Relaxed surfaces of BeOB31N31 (R3m)

Miller indices refer to the conventional cell with roughly a = 10.2 Å, c = 12.5 Å. A slab's termination, or an adsorbate's site, needn't be the most stable one. Unless it was free, the lattice is the bulk crystal's, which may come from another functional.

A (11-20) slab (62 B, 2 Be, 62 N and 2 O atoms), relaxed in r2SCAN with the first 64 atoms held:
128
Lattice="7.2342 0 0 -0.0092 10.2275 0 0 0 22.388" pbc="T T F"
B 5.378 8.94 9.234
N 0.937 10.221 9.216
B 1.805 1.264 9.271
B 5.428 1.293 9.295
N 0.898 2.555 9.279
N 4.509 2.562 9.276
B 1.803 3.83 9.284
B 5.417 3.836 9.286
N 0.9 5.112 9.294
N 4.518 5.116 9.282
B 1.807 6.387 9.283
B 5.424 6.389 9.274
N 0.889 7.674 9.288
N 4.515 7.672 9.281
B 1.802 8.965 9.27
N 4.518 10.22 9.286
Be 0.026 0.037 10.561
N 2.712 1.273 10.561
N 6.278 1.338 10.561
B 3.609 2.554 10.561
B 7.214 2.553 10.561
N 2.708 3.834 10.561
N 6.325 3.848 10.561
B 0.001 5.107 10.561
B 3.612 5.113 10.561
N 2.709 6.394 10.561
N 6.326 6.392 10.561
B 0.02 7.614 10.561
B 3.602 7.676 10.561
O 6.273 8.88 10.561
N 2.704 8.95 10.561
B 3.602 10.225 10.561
B 5.428 1.293 11.827
N 0.898 2.555 11.843
N 4.509 2.562 11.846
B 1.803 3.83 11.838
B 5.417 3.836 11.836
N 0.9 5.112 11.828
N 4.518 5.116 11.84
B 1.807 6.387 11.839
B 5.424 6.389 11.848
N 0.889 7.674 11.835
N 4.515 7.672 11.841
N 4.518 10.22 11.836
B 1.805 1.264 11.851
B 5.378 8.94 11.888
B 1.802 8.965 11.852
N 0.937 10.221 11.906
B 0.02 0.003 13.118
B 3.615 -0.001 13.125
N 2.721 1.283 13.127
N 6.33 1.279 13.119
B 3.61 2.557 13.112
B 7.23 2.551 13.117
N 2.717 3.828 13.113
N 6.325 3.834 13.13
B 0.015 5.117 13.121
B 3.61 5.113 13.114
N 2.716 6.397 13.112
N 6.325 6.392 13.12
B 3.605 7.671 13.127
B 7.225 7.665 13.122
N 2.712 8.942 13.126
N 6.32 8.948 13.109
N 4.596 0 6.722
N 0.964 2.557 6.727
N 4.591 2.558 6.727
N 0.956 5.113 6.734
N 4.58 5.112 6.73
N 0.949 7.67 6.736
N 4.584 7.667 6.721
N 0.962 10.226 6.694
B 1.632 1.276 6.922
B 5.257 1.281 6.941
B 1.622 3.834 6.939
B 5.247 3.834 6.941
B 1.613 6.391 6.94
B 5.242 6.387 6.935
B 5.241 8.949 6.927
B 1.62 8.952 6.924
B 3.614 0 7.926
N 2.745 1.281 7.949
B 3.613 2.559 7.941
B 3.607 5.112 7.943
B 3.602 7.669 7.926
B 7.22 7.667 7.947
N 2.736 8.942 7.946
B 0.02 0.005 7.952
N 6.358 1.279 7.969
B 7.231 2.555 7.95
N 2.73 3.837 7.965
N 6.349 3.836 7.973
B 7.225 5.11 7.952
N 2.727 6.392 7.965
N 6.345 6.39 7.971
N 6.341 8.948 7.984
N 4.537 0.004 14.43
B 5.413 1.274 14.438
N 0.919 2.557 14.438
N 4.541 2.559 14.431
B 5.405 3.826 14.398
B 1.797 3.857 14.434
N 0.944 5.106 14.377
B 1.782 6.379 14.444
N 0.903 7.671 14.434
N 4.525 7.675 14.424
N 0.932 0.001 14.454
B 1.81 1.274 14.457
N 4.558 5.104 14.454
B 5.438 6.406 14.497
B 1.791 8.94 14.463
B 5.402 8.953 14.462
B 7.051 2.495 15.432
B 3.426 2.56 15.459
B 3.429 5.115 15.46
B 3.428 7.667 15.46
B 7.005 7.688 15.483
B 3.424 10.224 15.467
B 7.047 10.225 15.459
O 6.356 3.716 15.64
Be 7.114 5.139 15.612
N 2.776 1.281 15.679
N 6.384 1.27 15.676
N 2.765 3.836 15.672
N 2.765 6.387 15.665
N 6.311 6.478 15.728
N 2.767 8.947 15.681
N 6.366 8.983 15.665

A (01-12) slab (62 B, 2 Be, 62 N and 2 O atoms), relaxed in r2SCAN with the first 64 atoms held:
128
Lattice="7.2342 0 0 0 10.234 0 0 0 22.4433" pbc="T T F"
N 4.522 0 9.331
B 5.429 1.29 9.322
N 0.905 2.558 9.336
N 4.514 2.566 9.341
B 1.806 3.83 9.333
B 5.423 3.839 9.331
N 0.904 5.117 9.336
N 4.52 5.117 9.338
B 1.806 6.404 9.333
B 5.423 6.395 9.331
N 0.905 7.676 9.336
N 4.514 7.668 9.341
B 5.429 8.944 9.322
N 0.956 0 9.395
B 1.807 1.266 9.351
B 1.807 8.968 9.351
B 0.02 0 10.611
B 3.625 0 10.612
N 2.725 1.285 10.62
N 6.336 1.282 10.612
B 0.004 2.556 10.609
B 3.624 2.551 10.615
N 2.715 3.837 10.616
N 6.341 3.843 10.618
B 3.627 5.117 10.62
B 7.209 5.117 10.558
N 2.715 6.397 10.616
N 6.341 6.39 10.618
B 0.004 7.678 10.609
B 3.624 7.683 10.615
N 2.725 8.949 10.62
N 6.336 8.952 10.612
O 0.957 5.117 11.824
N 0.91 0 11.906
N 4.526 0 11.891
B 1.817 1.275 11.894
B 5.431 1.277 11.888
N 0.91 2.569 11.891
N 4.517 2.552 11.886
B 1.852 3.79 11.884
B 5.428 3.826 11.909
N 4.525 5.117 11.894
B 1.852 6.444 11.884
B 5.428 6.408 11.909
N 0.91 7.665 11.891
N 4.517 7.682 11.886
B 1.817 8.959 11.894
B 5.431 8.957 11.888
B 3.622 0 13.17
B 7.233 0 13.165
N 2.716 1.279 13.174
N 6.335 1.267 13.17
B 3.624 2.553 13.171
B 7.219 2.56 13.174
N 2.711 3.842 13.164
N 6.293 3.772 13.165
B 3.628 5.117 13.168
Be 7.213 5.117 13.208
N 2.711 6.392 13.164
N 6.293 6.462 13.165
B 3.624 7.681 13.171
B 7.219 7.674 13.174
N 2.716 8.955 13.174
N 6.335 8.967 13.17
O 1.135 0 6.67
N 4.576 0 6.784
N 0.982 2.534 6.763
N 4.548 2.571 6.768
N 0.972 5.117 6.772
N 4.565 5.117 6.784
N 0.982 7.7 6.763
N 4.548 7.663 6.768
B 1.687 1.301 6.992
B 5.227 1.297 6.998
B 1.633 3.834 6.987
B 5.227 3.84 6.987
B 1.633 6.4 6.987
B 5.227 6.394 6.987
B 1.687 8.933 6.992
B 5.227 8.937 6.998
B 3.631 0 8.013
N 2.737 1.273 8.028
N 6.316 1.342 8.003
B 3.613 2.567 8.01
B 7.212 2.56 8.004
N 2.725 3.838 8.026
N 6.351 3.847 8.004
B 3.606 5.117 8.007
B 7.223 5.117 7.983
N 2.725 6.396 8.026
N 6.351 6.387 8.004
B 3.613 7.667 8.01
B 7.212 7.674 8.004
N 6.316 8.892 8.003
N 2.737 8.961 8.028
Be 7.206 0 8.055
N 0.925 0 14.489
N 4.54 0 14.479
B 1.801 1.28 14.52
B 5.418 1.275 14.505
N 4.534 2.548 14.477
N 0.927 2.56 14.496
B 5.423 3.825 14.487
N 4.544 5.117 14.465
B 5.423 6.409 14.487
N 0.927 7.674 14.496
N 4.534 7.686 14.477
B 1.801 8.954 14.52
B 5.418 8.958 14.505
B 1.805 3.844 14.556
N 0.979 5.117 14.585
B 1.805 6.39 14.556
B 3.434 0 15.515
B 7.046 0 15.513
B 3.447 2.551 15.519
B 7.042 2.562 15.514
B 3.46 5.117 15.519
B 7.062 5.117 15.51
B 3.447 7.683 15.519
B 7.042 7.672 15.514
N 2.774 1.276 15.728
N 6.382 1.278 15.718
N 2.809 3.83 15.741
N 6.379 3.836 15.711
N 2.809 6.404 15.741
N 6.379 6.398 15.711
N 2.774 8.958 15.728
N 6.382 8.956 15.718
